Relaxed structures from a DFT study of N in place of O at the 180° domain wall on (100) in polar orthorhombic (Pca21) Hf0.5Zr0.5O2

They can include metastable forms and reference structures, such as a clean host or a free molecule. Learned potentials proposed many of the starting structures, and made any amorphous part.

The defect with the wall at one place (Hf32NO127Zr32, charge -1), relaxed in r2SCAN+rVV10:
192
Lattice="5.0629 5.039 0 -5.0629 5.039 0 -0.0854 -0.0874 41.9046" pbc="T T T"
Hf -4.96 4.949 0.154
Hf 0.103 4.949 0.154
O -2.825 5.794 0.594
O 2.237 5.794 0.594
O -1.24 3.436 1.262
O -1.24 8.474 1.262
O 1.276 3.607 1.37
O 1.276 8.647 1.37
O -0.478 0.808 1.929
O -0.478 5.846 1.929
Zr -2.428 4.915 2.438
Zr 2.635 4.915 2.438
Hf 0.058 2.58 2.77
Hf 0.058 7.619 2.77
O -3.112 6.665 3.233
O 1.951 6.665 3.233
O -1.181 3.951 3.858
O 3.882 3.951 3.858
O -3.733 3.94 3.995
O 1.33 3.94 3.995
O -0.605 1.577 4.518
O -0.605 6.616 4.518
Zr -2.468 2.566 5.053
Zr -2.468 7.605 5.053
Hf 0.063 4.905 5.393
Hf 0.063 9.944 5.393
O -3.156 5.88 5.88
O 1.906 5.88 5.88
O -1.198 3.536 6.458
O -1.198 8.575 6.458
O 1.318 3.538 6.618
O 1.318 8.576 6.618
O -0.622 0.866 7.138
O -0.622 5.905 7.138
Zr -2.477 4.913 7.681
Zr 2.586 4.913 7.681
Hf 0.051 2.571 8.017
Hf 0.05 7.61 8.017
O -3.17 6.636 8.505
O 1.893 6.636 8.505
O -1.208 3.937 9.075
O 3.855 3.937 9.075
O -3.756 3.94 9.235
O 1.307 3.94 9.235
O -0.629 1.57 9.761
O -0.629 6.609 9.761
Zr -2.489 2.561 10.307
Zr 2.574 2.561 10.307
Hf 0.044 4.903 10.642
Hf 0.044 9.942 10.642
O -3.172 5.871 11.123
O 1.891 5.871 11.122
O -1.217 3.536 11.695
O -1.217 8.575 11.695
O 1.297 3.528 11.846
O 1.297 8.567 11.846
O -0.623 0.854 12.399
O -0.623 5.892 12.399
Zr -2.495 4.905 12.932
Zr 2.567 4.905 12.932
Hf 0.041 2.569 13.267
Hf 0.041 7.607 13.266
O -3.148 6.661 13.72
O 1.914 6.661 13.721
O -1.234 3.913 14.318
O 3.829 3.913 14.318
O -3.782 3.96 14.436
O 1.281 3.96 14.436
O -0.539 1.609 15.071
O -0.539 6.649 15.071
Zr -2.514 2.552 15.548
Zr 2.549 2.553 15.548
Hf 0.064 4.883 15.872
Hf 0.064 9.921 15.872
O -2.895 5.735 16.233
O 2.167 5.735 16.233
O 1.183 3.329 17.001
O -1.333 3.662 16.985
O 1.183 8.368 17.001
O -1.333 8.701 16.986
O 0.162 0.729 17.716
O 0.161 5.768 17.716
Zr -2.726 4.904 18.163
Zr 2.337 4.904 18.164
Hf -0.173 2.567 18.484
Hf -0.174 7.607 18.486
O -2.142 6.704 18.861
O 2.922 6.704 18.86
O -3.97 3.983 19.557
O 1.093 3.982 19.557
O -1.425 3.927 19.667
O 3.638 3.929 19.669
O 0.46 1.615 20.221
O 0.461 6.652 20.22
Zr 2.347 2.581 20.771
Zr 2.348 7.621 20.768
Hf -0.177 4.915 21.101
Hf 4.887 4.921 21.104
O -2.038 5.877 21.533
O 3.024 5.88 21.532
O 1.081 8.581 22.147
O 1.078 3.538 22.151
O -1.435 3.552 22.299
O -1.438 8.594 22.294
O 0.494 0.876 22.818
O 0.5 5.913 22.806
Zr -2.705 4.915 23.401
Zr 2.351 4.917 23.393
Hf -0.179 2.582 23.739
Hf -0.172 7.617 23.715
O -2.013 6.647 24.172
O 3.045 6.635 24.182
O -3.985 3.95 24.754
O 1.089 3.951 24.77
O -1.45 3.925 24.93
O 3.636 3.95 24.921
O 0.523 1.569 25.431
O 0.512 6.614 25.402
Zr 2.369 2.579 26.008
Zr 2.338 7.601 26.02
Hf 4.901 4.922 26.345
Hf -0.163 4.937 26.397
O -2.049 5.873 26.802
O 3.107 5.907 26.811
O 1.087 3.487 27.389
O 1.096 8.627 27.377
O -1.43 8.583 27.544
O -1.437 3.53 27.575
O 0.517 0.879 28.094
N 0.534 5.925 28.066
Zr -2.684 4.93 28.623
Zr 2.305 4.975 28.597
Hf -0.165 7.602 28.934
Hf -0.151 2.581 28.965
O 3.098 6.642 29.494
O -2.026 6.658 29.466
O -3.952 3.945 30.02
O 1.101 3.933 30.05
O -1.413 3.964 30.205
O 3.64 3.953 30.235
O 0.532 1.575 30.729
O 0.525 6.633 30.756
Zr -2.685 2.573 31.236
Zr 2.385 2.583 31.241
Hf -0.144 4.919 31.578
Hf 4.908 4.908 31.566
O -1.981 5.896 32.108
O 3.075 5.9 32.118
O 1.111 3.557 32.668
O 1.109 8.597 32.661
O -1.407 3.542 32.828
O -1.407 8.585 32.843
O 0.535 0.879 33.36
O 0.533 5.915 33.368
Zr -2.675 4.93 33.859
Zr 2.39 4.929 33.869
Hf -0.141 2.585 34.202
Hf -0.14 7.625 34.205
O -1.981 6.647 34.734
O 3.083 6.648 34.736
O -3.945 3.945 35.289
O 1.118 3.943 35.292
O -1.399 3.963 35.446
O 3.664 3.961 35.452
O 0.535 1.585 35.992
O 0.536 6.625 35.994
Zr -2.667 2.576 36.489
Zr 2.394 2.573 36.49
Hf -0.133 4.912 36.832
Hf 4.931 4.912 36.833
O -1.983 5.883 37.352
O 3.08 5.884 37.352
O 1.124 3.555 37.919
O 1.124 8.595 37.919
O -1.397 3.525 38.045
O -1.397 8.564 38.046
O 0.504 0.847 38.642
O 0.504 5.885 38.642
Zr -2.643 4.914 39.11
Zr 2.42 4.914 39.11
Hf -0.158 2.583 39.45
Hf -0.159 7.621 39.45
O -2.113 6.714 39.933
O 2.95 6.714 39.933
O -3.863 3.864 40.544
O 1.199 3.864 40.545
O -1.321 4.073 40.645
O 3.742 4.073 40.645
O 0.187 1.673 41.281
O 0.186 6.712 41.282
Zr -2.655 2.534 41.731
Zr 2.408 2.534 41.731

The defect with the wall at one place (Hf32NO127Zr32, charge -1), relaxed in r2SCAN+rVV10:
192
Lattice="5.0629 5.039 0 -5.0629 5.039 0 -0.0854 -0.0874 41.9046" pbc="T T T"
Hf -4.949 4.931 0.161
Hf 0.114 4.931 0.161
O -2.83 5.781 0.567
O 2.233 5.781 0.567
O -1.217 3.432 1.236
O -1.217 8.471 1.236
O 1.298 3.591 1.346
O 1.298 8.63 1.347
O -0.471 0.804 1.901
O -0.471 5.843 1.901
Zr -2.412 4.904 2.449
Zr 2.652 4.904 2.448
Hf 0.081 2.567 2.778
Hf 0.081 7.606 2.779
O -3.093 6.654 3.204
O 1.971 6.655 3.205
O -1.156 3.944 3.836
O 3.907 3.946 3.836
O -3.708 3.927 3.973
O 1.355 3.925 3.972
O -0.581 1.565 4.489
O -0.583 6.602 4.488
Zr -2.438 2.56 5.067
Zr -2.438 7.6 5.065
Hf 0.095 4.898 5.4
Hf 0.094 9.944 5.404
O -3.125 5.874 5.851
O 1.937 5.872 5.852
O -1.16 3.524 6.44
O -1.163 8.567 6.436
O 1.353 3.535 6.602
O 1.357 8.577 6.597
O -0.587 0.867 7.111
O -0.592 5.904 7.099
Zr -2.435 4.903 7.694
Zr 2.622 4.902 7.702
Hf 0.096 2.566 8.038
Hf 0.09 7.6 8.015
O -3.134 6.617 8.488
O 1.925 6.628 8.478
O 3.904 3.933 9.05
O -1.17 3.934 9.065
O -3.718 3.934 9.223
O 1.368 3.91 9.232
O -0.61 1.552 9.728
O -0.6 6.595 9.699
Zr -2.452 2.564 10.308
Zr -2.421 7.587 10.321
Hf 0.08 9.947 10.646
Hf 0.08 4.923 10.697
O -3.193 5.896 11.113
O 1.963 5.861 11.105
O -1.169 3.475 11.686
O -1.178 8.615 11.675
O 1.348 8.57 11.845
O 1.355 3.519 11.877
O -0.601 0.868 12.392
N -0.62 5.914 12.365
Zr 2.602 4.919 12.924
Zr -2.387 4.966 12.897
Hf 0.083 7.59 13.234
Hf 0.069 2.57 13.266
O -3.182 6.63 13.796
O 1.94 6.646 13.767
O -1.183 3.922 14.348
O 3.87 3.933 14.319
O -3.722 3.941 14.538
O 1.331 3.953 14.507
O -0.617 1.564 15.028
O -0.611 6.622 15.055
Zr -2.468 2.573 15.542
Zr -2.46 7.603 15.537
Hf 0.061 4.91 15.879
Hf 0.072 9.938 15.866
O -3.162 5.894 16.42
O 1.894 5.889 16.408
O -1.194 3.549 16.966
O -1.193 8.59 16.96
O 1.324 3.537 17.132
O 1.324 8.579 17.147
O -0.623 0.874 17.656
O -0.621 5.908 17.665
Zr -2.474 4.924 18.171
Zr 2.592 4.924 18.161
Hf 0.055 2.577 18.502
Hf 0.055 7.617 18.505
O -3.173 6.638 19.039
O 1.892 6.637 19.037
O -1.202 3.937 19.59
O 3.861 3.939 19.587
O -3.748 3.95 19.761
O 1.315 3.952 19.755
O -0.628 1.577 20.282
O -0.629 6.616 20.284
Zr -2.48 2.566 20.795
Zr 2.581 2.569 20.794
Hf -5.015 4.91 21.131
Hf 0.048 4.909 21.13
O -3.175 5.888 21.657
O 1.888 5.886 21.657
O -1.208 3.549 22.213
O -1.208 8.588 22.213
O 1.307 3.536 22.374
O 1.308 8.575 22.376
O -0.63 0.871 22.91
O -0.629 5.909 22.91
Zr -2.487 4.921 23.42
Zr 2.575 4.92 23.42
Hf 0.046 2.58 23.759
Hf 0.046 7.618 23.758
O -3.171 6.648 24.272
O 1.892 6.647 24.272
O -1.213 3.941 24.836
O 3.85 3.941 24.836
O -3.761 3.956 24.985
O 1.302 3.956 24.984
O -0.617 1.589 25.549
O -0.617 6.628 25.549
Zr -2.49 2.572 26.045
Zr 2.573 2.572 26.045
Hf -5.016 4.907 26.383
Hf 0.047 4.907 26.383
O -3.143 5.856 26.868
O 1.92 5.856 26.868
O -1.225 3.565 27.462
O -1.225 8.604 27.462
O 1.289 3.514 27.573
O 1.289 8.553 27.573
O -0.53 0.825 28.22
O -0.53 5.864 28.22
Zr -2.503 4.926 28.661
Zr 2.56 4.925 28.661
Hf 0.07 2.595 28.989
Hf 0.07 7.634 28.989
O -2.881 6.783 29.376
O 2.182 6.782 29.376
O -1.318 3.819 30.129
O 3.745 3.819 30.129
O -3.864 4.151 30.139
O 1.199 4.151 30.139
O 0.178 1.716 30.86
O 0.178 6.755 30.861
Zr -2.711 2.576 31.276
Zr 2.351 2.577 31.276
Hf -0.154 4.912 31.601
Hf 4.909 4.912 31.6
O -2.125 5.816 32.005
O 2.938 5.816 32.006
O 1.116 3.5 32.694
O 1.116 8.539 32.695
O -1.401 3.548 32.807
O -1.401 8.587 32.807
O 0.479 0.823 33.369
O 0.479 5.862 33.369
Zr -2.688 4.9 33.881
Zr 2.375 4.9 33.88
Hf -0.149 2.566 34.216
Hf -0.149 7.605 34.216
O -2.014 6.643 34.675
O 3.049 6.643 34.675
O -3.949 3.935 35.286
O 1.114 3.935 35.286
O -1.402 3.935 35.426
O 3.661 3.935 35.427
O 0.519 1.573 35.97
O 0.519 6.612 35.97
Zr -2.674 2.558 36.501
Zr 2.389 2.559 36.501
Hf -0.136 4.895 36.842
Hf -0.136 9.934 36.842
O -1.995 5.86 37.311
O 3.068 5.86 37.311
O 1.126 3.534 37.899
O 1.126 8.573 37.899
O -1.395 3.512 38.023
O -1.396 8.551 38.023
O 0.497 0.829 38.615
O 0.496 5.868 38.615
Zr -2.64 4.896 39.121
Zr 2.422 4.896 39.121
Hf -0.159 2.566 39.456
Hf -0.159 7.605 39.456
O -2.124 6.705 39.897
O 2.939 6.705 39.897
O -3.853 3.842 40.524
O 1.21 3.842 40.524
O -1.309 4.063 40.618
O 3.754 4.063 40.617
O 0.161 1.652 41.258
O 0.162 6.691 41.258
Zr -2.636 2.517 41.742
Zr 2.427 2.517 41.743

The defect with the wall at one place (Hf32NO127Zr32, charge -1), relaxed in r2SCAN+rVV10:
192
Lattice="5.0629 5.039 0 -5.0629 5.039 0 -0.0854 -0.0874 41.9046" pbc="T T T"
Hf -4.962 4.946 0.157
Hf 0.101 4.946 0.157
O -2.833 5.791 0.586
O 2.23 5.791 0.586
O -1.24 3.435 1.254
O -1.24 8.474 1.254
O 1.276 3.604 1.363
O 1.276 8.643 1.363
O -0.483 0.808 1.92
O -0.483 5.847 1.919
Zr -2.431 4.913 2.442
Zr 2.632 4.913 2.442
Hf 0.056 2.578 2.773
Hf 0.056 7.617 2.773
O -3.116 6.663 3.223
O 1.947 6.663 3.223
O -1.184 3.95 3.851
O 3.879 3.95 3.851
O -3.736 3.937 3.988
O 1.327 3.937 3.988
O -0.609 1.574 4.508
O -0.609 6.613 4.508
Zr -2.47 2.564 5.057
Zr -2.47 7.603 5.058
Hf 0.061 4.904 5.396
Hf 0.061 9.943 5.396
O -3.159 5.878 5.87
O 1.904 5.878 5.87
O -1.2 3.533 6.452
O -1.2 8.572 6.452
O 1.315 3.537 6.612
O 1.315 8.576 6.612
O -0.624 0.865 7.128
O -0.624 5.904 7.128
Zr -2.479 4.91 7.686
Zr 2.584 4.91 7.686
Hf 0.049 2.568 8.021
Hf 0.049 7.607 8.02
O -3.172 6.633 8.496
O 1.891 6.634 8.496
O -1.21 3.935 9.069
O 3.853 3.935 9.069
O -3.758 3.936 9.23
O 1.305 3.936 9.23
O -0.632 1.566 9.752
O -0.632 6.605 9.752
Zr -2.491 2.559 10.312
Zr 2.572 2.559 10.312
Hf 0.043 4.902 10.647
Hf 0.043 9.94 10.647
O -3.174 5.869 11.114
O 1.89 5.868 11.114
O -1.218 3.533 11.689
O -1.218 8.571 11.689
O 1.295 3.527 11.842
O 1.295 8.566 11.841
O -0.625 0.852 12.39
O -0.625 5.892 12.391
Zr -2.497 4.901 12.938
Zr 2.567 4.901 12.938
Hf 0.041 2.564 13.271
Hf 0.04 7.604 13.273
O -3.149 6.658 13.714
O 1.914 6.658 13.713
O -1.235 3.911 14.312
O 3.828 3.911 14.313
O -3.783 3.957 14.432
O 1.28 3.955 14.433
O -0.54 1.605 15.062
O -0.54 6.644 15.064
Zr -2.516 2.549 15.553
Zr 2.547 2.549 15.556
Hf 0.062 4.877 15.876
Hf 0.067 9.923 15.88
O -2.894 5.731 16.231
O 2.163 5.733 16.229
O 1.18 3.326 17.002
O -1.334 3.654 16.982
O 1.183 8.366 16.997
O -1.335 8.701 16.977
O 0.156 0.734 17.71
O 0.153 5.762 17.708
Zr -2.717 4.898 18.176
Zr 2.335 4.899 18.169
Hf -0.178 2.571 18.502
Hf -0.174 7.605 18.48
O -2.139 6.706 18.852
O 2.918 6.693 18.863
O -3.974 3.981 19.548
O 1.098 3.982 19.567
O -1.44 3.909 19.67
O 3.645 3.934 19.662
O 0.475 1.605 20.218
O 0.457 6.654 20.195
Zr 2.358 2.585 20.762
Zr 2.326 7.612 20.773
Hf 4.895 4.921 21.102
Hf -0.168 4.935 21.152
O -2.076 5.859 21.527
O 3.073 5.892 21.532
O 1.09 8.62 22.146
O 1.085 3.48 22.157
O -1.442 3.529 22.32
O -1.435 8.584 22.292
N 0.512 5.911 22.833
O 0.497 0.872 22.852
Zr 2.295 4.977 23.347
Zr -2.693 4.931 23.373
Hf -0.157 2.585 23.719
Hf -0.172 7.603 23.687
O 3.083 6.648 24.237
O -2.043 6.664 24.209
O 1.094 3.939 24.807
O -3.958 3.951 24.776
O -1.421 3.967 24.953
O 3.632 3.954 24.986
O 0.519 1.581 25.482
O 0.514 6.641 25.511
Zr -2.694 2.577 25.987
Zr 2.376 2.587 25.992
Hf -0.152 4.922 26.328
Hf 4.9 4.911 26.316
O -1.99 5.899 26.856
O 3.065 5.904 26.866
O 1.102 3.558 27.418
O 1.1 8.599 27.412
O -1.416 3.547 27.58
O -1.417 8.59 27.596
O 0.529 0.883 28.106
O 0.526 5.917 28.116
Zr -2.685 4.934 28.61
Zr 2.38 4.933 28.62
Hf -0.148 2.587 28.951
Hf -0.147 7.628 28.954
O -1.985 6.646 29.486
O 3.08 6.647 29.488
O -3.954 3.948 30.037
O 1.108 3.947 30.04
O -1.409 3.96 30.205
O 3.654 3.958 30.211
O 0.536 1.585 30.73
O 0.537 6.624 30.732
Zr -2.675 2.576 31.243
Zr 2.387 2.573 31.244
Hf -0.141 4.917 31.579
Hf 4.922 4.918 31.58
O -1.98 5.895 32.108
O 3.084 5.896 32.108
O 1.114 3.555 32.662
O 1.114 8.594 32.662
O -1.402 3.544 32.826
O -1.402 8.583 32.828
O 0.541 0.879 33.354
O 0.54 5.917 33.354
Zr -2.669 4.926 33.87
Zr 2.393 4.926 33.87
Hf -0.138 2.584 34.208
Hf -0.138 7.623 34.207
O -1.978 6.647 34.726
O 3.085 6.647 34.726
O -3.944 3.944 35.285
O 1.119 3.944 35.285
O -1.397 3.958 35.442
O 3.666 3.958 35.443
O 0.538 1.583 35.983
O 0.538 6.622 35.983
Zr -2.667 2.573 36.494
Zr 2.396 2.573 36.494
Hf -0.132 4.912 36.836
Hf 4.931 4.912 36.836
O -1.983 5.881 37.343
O 3.08 5.881 37.343
O 1.124 3.553 37.91
O 1.124 8.592 37.91
O -1.397 3.526 38.039
O -1.397 8.565 38.039
O 0.503 0.846 38.633
O 0.503 5.885 38.633
Zr -2.644 4.912 39.115
Zr 2.419 4.911 39.115
Hf -0.161 2.581 39.452
Hf -0.161 7.62 39.452
O -2.117 6.714 39.923
O 2.946 6.714 39.923
O -3.864 3.861 40.537
O 1.199 3.861 40.537
O -1.321 4.073 40.637
O 3.742 4.073 40.637
O 0.178 1.669 41.273
O 0.179 6.708 41.273
Zr -2.656 2.53 41.735
Zr 2.407 2.53 41.735

The defect with the wall at one place (Hf32NO127Zr32, charge -1), relaxed in r2SCAN+rVV10:
192
Lattice="5.0629 5.039 0 -5.0629 5.039 0 -0.0854 -0.0874 41.9046" pbc="T T T"
Hf -4.961 4.947 0.157
Hf 0.102 4.947 0.157
O -2.831 5.793 0.586
O 2.232 5.794 0.586
O -1.239 3.439 1.254
O -1.239 8.478 1.254
O 1.278 3.607 1.362
O 1.278 8.646 1.362
O -0.481 0.812 1.92
O -0.481 5.851 1.92
Zr -2.43 4.919 2.442
Zr 2.633 4.919 2.442
Hf 0.057 2.583 2.773
Hf 0.057 7.622 2.773
O -3.114 6.669 3.223
O 1.949 6.669 3.223
O -1.182 3.957 3.851
O 3.881 3.957 3.851
O -3.734 3.944 3.988
O 1.328 3.943 3.988
O -0.608 1.581 4.508
O -0.608 6.62 4.508
Zr -2.468 2.573 5.058
Zr -2.468 7.612 5.058
Hf 0.062 4.912 5.396
Hf 0.062 9.951 5.396
O -3.158 5.888 5.87
O 1.905 5.887 5.87
O -1.198 3.543 6.452
O -1.198 8.582 6.452
O 1.318 3.548 6.613
O 1.318 8.587 6.613
O -0.624 0.876 7.126
O -0.624 5.915 7.126
Zr -2.478 4.922 7.687
Zr 2.585 4.922 7.686
Hf 0.05 2.579 8.02
Hf 0.049 7.618 8.02
O -3.174 6.644 8.498
O 1.889 6.644 8.497
O -1.208 3.948 9.069
O 3.854 3.948 9.069
O -3.756 3.947 9.234
O 1.306 3.947 9.234
O -0.637 1.577 9.746
O -0.637 6.616 9.746
Zr -2.49 2.573 10.314
Zr 2.573 2.573 10.314
Hf 0.041 4.917 10.647
Hf 0.041 9.955 10.646
O -3.183 5.889 11.119
O 1.881 5.889 11.118
O -1.218 3.548 11.688
O -1.218 8.587 11.689
O 1.297 3.548 11.853
O 1.296 8.586 11.852
O -0.641 0.879 12.372
O -0.641 5.919 12.372
Zr -2.5 4.921 12.94
Zr 2.565 4.922 12.941
Hf 0.036 2.579 13.273
Hf 0.035 7.621 13.275
O -3.18 6.651 13.737
O 1.88 6.653 13.735
O -1.225 3.948 14.308
O 3.838 3.95 14.312
O 1.29 3.95 14.465
O -3.777 3.957 14.465
O -0.63 1.589 15.01
O -0.634 6.627 15.011
Zr -2.505 2.58 15.565
Zr 2.559 2.577 15.566
Hf 0.036 4.915 15.894
Hf 0.034 9.961 15.906
O -3.159 5.861 16.342
O 1.912 5.861 16.331
O -1.24 3.565 16.932
O -1.243 8.612 16.933
O 1.274 3.525 17.061
O 1.273 8.561 17.054
O -0.557 0.853 17.693
O -0.533 5.858 17.676
Zr -2.505 4.912 18.182
Zr 2.528 4.936 18.187
Hf 0.079 2.603 18.518
Hf 0.029 7.64 18.493
O -2.835 6.791 18.838
O 2.096 6.767 18.872
O -1.353 3.76 19.603
O 3.731 3.869 19.6
O -3.885 4.145 19.613
O 1.183 4.15 19.643
O 0.242 1.698 20.334
O 0.051 6.766 20.317
Zr 2.375 2.573 20.78
Zr 2.294 7.609 20.798
Hf 4.906 4.925 21.114
Hf -0.183 4.923 21.164
O -2.188 5.781 21.493
O 2.988 5.84 21.469
O 1.108 3.435 22.189
O 1.093 8.576 22.18
O -1.435 3.517 22.308
O -1.424 8.588 22.291
O 0.457 0.823 22.89
N 0.484 5.868 22.852
Zr 2.29 4.95 23.346
Zr -2.7 4.907 23.382
Hf -0.155 2.57 23.72
Hf -0.176 7.584 23.692
O 3.061 6.642 24.218
O -2.063 6.657 24.193
O -3.96 3.935 24.79
O 1.094 3.928 24.819
O -1.421 3.948 24.95
O 3.631 3.936 24.984
O 0.508 1.572 25.49
O 0.502 6.629 25.517
Zr 2.372 2.572 25.993
Zr 2.367 7.598 25.985
Hf -0.152 4.904 26.331
Hf 4.899 4.893 26.318
O -1.997 5.88 26.85
O 3.058 5.884 26.861
O 1.103 3.541 27.424
O 1.102 8.581 27.417
O -1.416 3.532 27.579
O -1.417 8.575 27.596
O 0.524 0.865 28.109
O 0.522 5.9 28.118
Zr -2.686 4.919 28.61
Zr 2.38 4.919 28.621
Hf -0.147 2.573 28.952
Hf -0.147 7.614 28.955
O -1.988 6.634 29.484
O 3.077 6.635 29.486
O -3.954 3.937 30.039
O 1.109 3.935 30.043
O -1.408 3.947 30.204
O 3.655 3.945 30.211
O 0.534 1.574 30.731
O 0.536 6.614 30.733
Zr -2.675 2.566 31.244
Zr 2.387 2.563 31.244
Hf -0.141 4.906 31.58
Hf 4.922 4.906 31.581
O -1.98 5.884 32.107
O 3.083 5.886 32.107
O 1.115 3.545 32.663
O 1.115 8.585 32.663
O -1.401 3.535 32.826
O -1.402 8.574 32.828
O 0.54 0.87 33.355
O 0.539 5.908 33.355
Zr -2.668 4.918 33.871
Zr 2.394 4.919 33.87
Hf -0.137 2.577 34.208
Hf -0.137 7.615 34.208
O -1.978 6.64 34.726
O 3.085 6.64 34.726
O -3.943 3.938 35.285
O 1.12 3.939 35.285
O -1.396 3.952 35.442
O 3.667 3.952 35.443
O 0.539 1.578 35.984
O 0.539 6.617 35.984
Zr -2.666 2.569 36.495
Zr 2.396 2.569 36.495
Hf -0.132 4.907 36.836
Hf 4.931 4.907 36.836
O -1.982 5.878 37.342
O 3.08 5.878 37.342
O 1.125 3.55 37.911
O 1.125 8.589 37.911
O -1.396 3.523 38.039
O -1.396 8.562 38.039
O 0.503 0.844 38.633
O 0.503 5.883 38.633
Zr -2.643 4.91 39.115
Zr 2.42 4.91 39.115
Hf -0.16 2.579 39.452
Hf -0.16 7.618 39.452
O -2.117 6.714 39.923
O 2.946 6.714 39.923
O -3.863 3.861 40.537
O 1.2 3.861 40.537
O -1.32 4.073 40.637
O 3.743 4.073 40.637
O 0.179 1.67 41.274
O 0.179 6.709 41.274
Zr -2.654 2.532 41.735
Zr 2.409 2.532 41.735

The defect with the wall at one place (Hf32NO127Zr32, charge -1), relaxed in r2SCAN+rVV10:
192
Lattice="5.0629 5.039 0 -5.0629 5.039 0 -0.0854 -0.0874 41.9046" pbc="T T T"
Hf -4.943 4.962 0.151
Hf 0.12 4.962 0.151
O -2.972 5.864 0.558
O 2.091 5.864 0.558
O -1.151 3.545 1.245
O -1.151 8.584 1.245
O 1.366 3.596 1.363
O 1.366 8.635 1.363
O -0.519 0.868 1.916
O -0.519 5.907 1.916
Zr -2.409 4.942 2.433
Zr 2.653 4.943 2.433
Hf 0.11 2.608 2.767
Hf 0.11 7.647 2.767
O -3.094 6.679 3.229
O 1.969 6.679 3.229
O -1.152 3.973 3.837
O 3.911 3.973 3.837
O -3.697 3.967 3.989
O 1.365 3.967 3.989
O -0.569 1.605 4.508
O -0.569 6.644 4.508
Zr -2.431 2.589 5.057
Zr -2.431 7.628 5.057
Hf -4.969 4.933 5.392
Hf 0.094 4.933 5.392
O -3.125 5.905 5.871
O 1.938 5.905 5.871
O -1.165 3.56 6.447
O -1.165 8.599 6.448
O 1.35 3.562 6.612
O 1.35 8.601 6.612
O -0.595 0.89 7.124
O -0.595 5.929 7.124
Zr -2.447 4.933 7.685
Zr 2.616 4.933 7.685
Hf 0.081 2.591 8.018
Hf 0.081 7.63 8.018
O -3.146 6.652 8.497
O 1.917 6.652 8.497
O -1.18 3.955 9.066
O 3.883 3.955 9.067
O -3.726 3.954 9.235
O 1.336 3.954 9.235
O -0.61 1.582 9.742
O -0.61 6.621 9.742
Zr -2.462 2.575 10.313
Zr -2.462 7.614 10.313
Hf 0.067 4.921 10.645
Hf 0.067 9.96 10.645
O -3.159 5.893 11.12
O 1.904 5.893 11.12
O -1.192 3.549 11.687
O -1.192 8.588 11.688
O 1.322 3.55 11.856
O 1.322 8.589 11.856
O -0.624 0.881 12.364
O -0.624 5.92 12.365
Zr -2.475 4.919 12.941
Zr 2.589 4.919 12.941
Hf 0.056 2.576 13.272
Hf 0.056 7.616 13.274
O -3.17 6.641 13.74
O 1.894 6.641 13.739
O -1.204 3.941 14.31
O 3.858 3.943 14.312
O -3.752 3.942 14.476
O 1.31 3.941 14.474
O -0.628 1.57 14.991
O -0.629 6.608 14.991
Zr -2.486 2.563 15.568
Zr 2.575 2.564 15.566
Hf 0.047 4.906 15.899
Hf 0.047 9.95 15.904
O -3.17 5.874 16.358
O 1.893 5.87 16.356
O -1.213 3.535 16.931
O -1.215 8.574 16.936
O 1.297 3.528 17.088
O 1.301 8.574 17.087
O -0.622 0.857 17.634
O -0.625 5.895 17.628
Zr -2.491 4.9 18.192
Zr 2.563 4.898 18.196
Hf 0.046 2.565 18.536
Hf 0.042 7.605 18.519
O 1.917 6.66 18.945
O -3.143 6.655 18.967
O -1.248 3.892 19.554
O 3.831 3.918 19.566
O -3.788 3.96 19.684
O 1.282 3.954 19.684
O -0.532 1.582 20.311
O -0.53 6.653 20.282
Zr -2.521 2.54 20.79
Zr 2.566 2.562 20.795
Hf 0.076 9.908 21.15
Hf 0.036 4.899 21.171
O -2.816 5.714 21.478
O 2.158 5.73 21.475
O 1.206 3.285 22.25
O -1.328 3.546 22.233
O -1.33 8.712 22.246
O 1.201 8.379 22.259
O 0.226 0.737 22.975
N 0.097 5.71 23.026
Zr -2.634 4.901 23.39
Zr 2.252 4.93 23.403
Hf -0.142 2.554 23.73
Hf -0.181 7.568 23.713
O -2.208 6.732 24.164
O 2.944 6.681 24.156
O -3.931 3.989 24.825
O 1.098 3.956 24.865
O -1.406 3.913 24.957
O 3.631 3.939 24.968
O 0.441 1.613 25.531
O 0.461 6.678 25.556
Zr 2.355 2.578 26.009
Zr 2.355 7.613 25.995
Hf -0.164 4.913 26.338
Hf 4.899 4.893 26.316
O -2.029 5.867 26.833
O 3.025 5.873 26.843
O 1.091 3.542 27.442
O 1.096 8.578 27.438
O -1.424 3.538 27.584
O -1.423 8.575 27.59
O 0.505 0.859 28.119
O 0.499 5.894 28.13
Zr -2.699 4.915 28.618
Zr 2.368 4.917 28.62
Hf -0.159 2.572 28.958
Hf -0.158 7.615 28.961
O -2.007 6.636 29.48
O 3.057 6.637 29.483
O -3.964 3.935 30.051
O 1.098 3.934 30.051
O -1.421 3.943 30.209
O 3.643 3.943 30.21
O 0.516 1.57 30.739
O 0.516 6.611 30.742
Zr -2.688 2.557 31.248
Zr 2.374 2.556 31.246
Hf -0.155 4.898 31.584
Hf 4.908 4.898 31.586
O -2.001 5.872 32.108
O 3.063 5.872 32.109
O 1.099 3.531 32.67
O 1.1 8.571 32.67
O -1.415 3.522 32.827
O -1.416 8.56 32.828
O 0.518 0.853 33.366
O 0.518 5.891 33.366
Zr -2.686 4.901 33.874
Zr 2.377 4.901 33.873
Hf -0.156 2.562 34.213
Hf -0.156 7.601 34.212
O -2.004 6.628 34.725
O 3.059 6.628 34.725
O -3.961 3.92 35.291
O 1.102 3.92 35.292
O -1.414 3.934 35.439
O 3.649 3.934 35.439
O 0.503 1.567 36.004
O 0.503 6.605 36.004
Zr -2.686 2.547 36.498
Zr 2.377 2.547 36.499
Hf -0.16 4.883 36.838
Hf 4.903 4.883 36.837
O -2.035 5.83 37.323
O 3.027 5.83 37.323
O 1.11 3.537 37.917
O 1.11 8.576 37.917
O -1.404 3.486 38.028
O -1.404 8.525 38.028
O 0.415 0.795 38.675
O 0.415 5.834 38.675
Zr -2.676 4.893 39.115
Zr 2.387 4.893 39.115
Hf -0.187 2.564 39.444
Hf -0.187 7.603 39.444
O -2.298 6.749 39.832
O 2.765 6.749 39.832
O -3.861 3.784 40.585
O 1.202 3.784 40.585
O -1.317 4.115 40.595
O 3.746 4.115 40.595
O -0.293 1.679 41.314
O -0.293 6.718 41.314
Zr -2.471 2.538 41.731
Zr -2.471 7.576 41.731
